Relaxed point defects in SrNb8O14 (Pbam)

Each is one defect in a periodic cell, named by the atoms that it adds and removes. Nearby atoms may have rearranged, and its site needn't be the most stable one. Unless it was free, the lattice is the bulk crystal's, which may come from another functional.

One interstitial Li atom (LiNb32O56Sr4), relaxed in r2SCAN with the lattice free:
93
Lattice="-9.2903 -0.0119 -5.9591 9.2903 0.0119 -5.9591 -0.0132 -10.2775 5.9591" pbc="T T T"
O -2.47 -1.828 -8.944
Nb 1.08 -1.67 -8.944
O -2.423 -4.247 -7.441
O -4.594 -2.604 -7.435
O 0.05 -2.522 -7.431
O 2.225 -0.873 -7.437
Nb -1.171 -5.922 -7.343
Nb 1.156 -4.349 -7.341
Nb -3.499 -0.797 -7.331
Nb 5.801 -0.774 -7.342
Nb 1.096 -6.83 -5.98
O -2.456 -6.7 -5.968
O 2.447 -3.589 -5.96
Nb -1.108 -3.437 -5.963
Nb -5.759 -1.703 -5.964
Nb 3.532 -1.691 -5.963
O -2.208 -1.556 -5.96
O 7.083 -1.545 -5.968
Sr -4.637 -5.104 -5.907
Sr 0.012 -0.01 -5.943
Nb -1.185 -5.92 -4.602
Nb 1.162 -4.353 -4.595
Nb -3.489 -0.786 -4.586
Nb 5.791 -0.785 -4.597
O -2.24 -9.391 -4.515
O 4.613 -7.651 -4.504
O -2.424 -4.25 -4.489
O 6.867 -4.235 -4.487
O -4.599 -2.611 -4.496
O 4.696 -2.592 -4.493
O -9.24 -2.534 -4.497
O 0.051 -2.536 -4.49
O -7.066 -0.884 -4.491
O 2.223 -0.879 -4.49
O -0.05 -7.718 -4.437
O 2.361 -6.064 -4.426
O -0.02 -10.258 -2.984
O 4.626 -10.26 -2.984
Nb -1.213 -8.666 -2.984
O 2.505 -8.39 -2.984
Li 1.118 -7.104 -2.984
O -2.18 -6.996 -2.984
O 7.115 -6.973 -2.984
Nb -5.742 -6.82 -2.984
Nb 3.731 -6.791 -2.984
O 0.023 -5.204 -2.984
O -4.654 -5.14 -2.984
O 4.643 -5.113 -2.984
Nb -3.563 -3.458 -2.984
Nb 5.769 -3.417 -2.984
O -7.139 -3.29 -2.984
O 2.151 -3.294 -2.984
O -2.494 -1.845 -2.984
Nb 1.09 -1.675 -2.984
O -0.006 -0.001 -2.984
O -2.24 -9.391 -1.454
O 7.04 -9.381 -1.482
O -4.707 -7.68 -1.478
O -0.05 -7.718 -1.532
O 4.613 -7.651 -1.464
O 9.219 -7.736 -1.469
O 2.361 -6.064 -1.542
O -6.878 -6.034 -1.471
O -2.424 -4.25 -1.479
O -4.599 -2.611 -1.473
O 0.051 -2.536 -1.479
O 2.223 -0.879 -1.479
Nb -5.825 -9.496 -1.382
Nb 3.458 -9.489 -1.379
Nb -1.185 -5.92 -1.367
Nb 1.162 -4.353 -1.374
Sr -4.637 -5.104 -0.062
O -7.103 -8.722 -0.005
O 2.187 -8.71 -0.005
Nb -3.555 -8.585 -0.006
Nb 5.735 -8.574 -0.003
Nb 1.096 -6.83 0.011
O -2.456 -6.7 -0.001
O 2.447 -3.589 -0.009
Nb -1.108 -3.437 -0.006
Sr 0.012 -0.01 -0.026
Nb -5.832 -9.501 1.369
Nb 3.465 -9.484 1.372
Nb -1.171 -5.922 1.374
Nb 1.156 -4.349 1.372
O -2.25 -9.393 1.472
O -0.072 -7.748 1.459
O 4.583 -7.668 1.468
O 2.412 -6.022 1.462
O 4.636 -10.267 2.975
Nb -1.109 -8.609 2.975
O 2.474 -8.419 2.975
O -0.006 -5.136 2.975
